Relaxed structures from a DFT study of gaseous W(C2H4)(CO)4; name: tetracarbonyl(ethylene)tungsten

They can include metastable forms and fragments. An ion may have rearranged or come apart. Learned potentials proposed many of the starting structures.

The neutral form of W(C2H4)(CO)4 (6 C, 4 H, 4 O and 1 W atoms, singlet), relaxed in ωB97X-D3(BJ):
15
pbc="F F F"
W -0.223 -0.193 -0.216
C 1.36 0.354 1.341
C 0.879 1.551 0.771
H 1.022 0.043 2.335
H 2.331 -0.05 1.038
H 1.475 2.082 0.02
H 0.165 2.175 1.318
C 0.297 -2.067 0.442
O 0.546 -3.133 0.77
C -2.08 -0.828 0.015
O -3.162 -1.156 0.236
C -0.048 -0.982 -2.021
O 0.141 -1.408 -3.073
C -1.091 1.386 -1.2
O -1.609 2.226 -1.776

The cation of W(C2H4)(CO)4 (6 C, 4 H, 4 O and 1 W atoms, charge +1, doublet), relaxed in ωB97X-D3(BJ):
15
pbc="F F F"
W -0.209 -0.199 -0.318
C 1.088 0.121 1.551
C 1.167 1.281 0.774
H 0.444 0.088 2.438
H 1.909 -0.606 1.545
H 2.051 1.47 0.152
H 0.59 2.173 1.044
C -0.411 -1.972 0.749
O -0.543 -2.938 1.324
C -2.229 -0.034 -0.278
O -3.353 0.097 -0.198
C -0.135 -1.351 -2.035
O -0.017 -1.983 -2.966
C -0.176 1.473 -1.552
O -0.177 2.381 -2.228

The anion of W(C2H4)(CO)4 (6 C, 4 H, 4 O and 1 W atoms, charge -1, doublet), relaxed in ωB97X-D3(BJ):
15
pbc="F F F"
W -0.552 -0.306 0.01
C 0.897 0.742 1.403
C 1.466 0.833 0.086
H 0.487 1.653 1.857
H 1.371 0.07 2.129
H 2.328 0.209 -0.173
H 1.443 1.791 -0.445
C 0.413 -2.044 0.442
O 0.963 -3.035 0.69
C -2.269 -1.314 -0.275
O -3.262 -1.899 -0.457
C 0.008 -0.318 -1.866
O 0.362 -0.312 -2.976
C -1.544 1.46 -0.163
O -2.111 2.468 -0.262

The neutral form of W(C2H4)(CO)3 (5 C, 4 H, 3 O and 1 W atoms, singlet), relaxed in ωB97X-D3(BJ):
13
pbc="F F F"
W -0.148 -0.672 0.095
C -0.906 0.921 1.449
C 0.226 1.474 0.809
H -1.917 1.233 1.164
H -0.802 0.562 2.485
H 0.114 2.193 -0.008
H 1.182 1.534 1.341
C -1.079 -0.636 -1.595
O -1.652 -0.543 -2.598
C 0.433 -2.575 -0.268
O 0.815 -3.645 -0.435
C 1.41 -0.096 -0.913
O 2.325 0.252 -1.525

The cation of W(C2H4)(CO)3 (5 C, 4 H, 3 O and 1 W atoms, charge +1, doublet), relaxed in ωB97X-D3(BJ):
13
pbc="F F F"
W -0.096 -0.749 0.229
C -0.73 0.874 1.587
C -0.253 1.612 0.513
H -1.814 0.718 1.713
H -0.109 0.738 2.487
H -0.935 2.024 -0.238
H 0.754 2.042 0.526
C -0.664 -0.305 -1.604
O -0.975 -0.018 -2.662
C 0.16 -2.776 -0.373
O 0.3 -3.841 -0.713
C 1.676 -0.305 -0.512
O 2.686 -0.014 -0.952

The anion of W(C2H4)(CO)3 (5 C, 4 H, 3 O and 1 W atoms, charge -1, doublet), relaxed in ωB97X-D3(BJ):
13
pbc="F F F"
W -0.168 -0.429 -0.194
C -0.948 0.808 1.488
C 0.274 1.432 0.998
H -1.91 1.297 1.281
H -0.925 0.304 2.464
H 0.213 2.356 0.41
H 1.193 1.36 1.594
C -1.079 -0.77 -1.881
O -1.641 -0.892 -2.907
C 0.381 -2.304 -0.16
O 0.761 -3.413 -0.072
C 1.443 -0.005 -1.207
O 2.406 0.255 -1.815
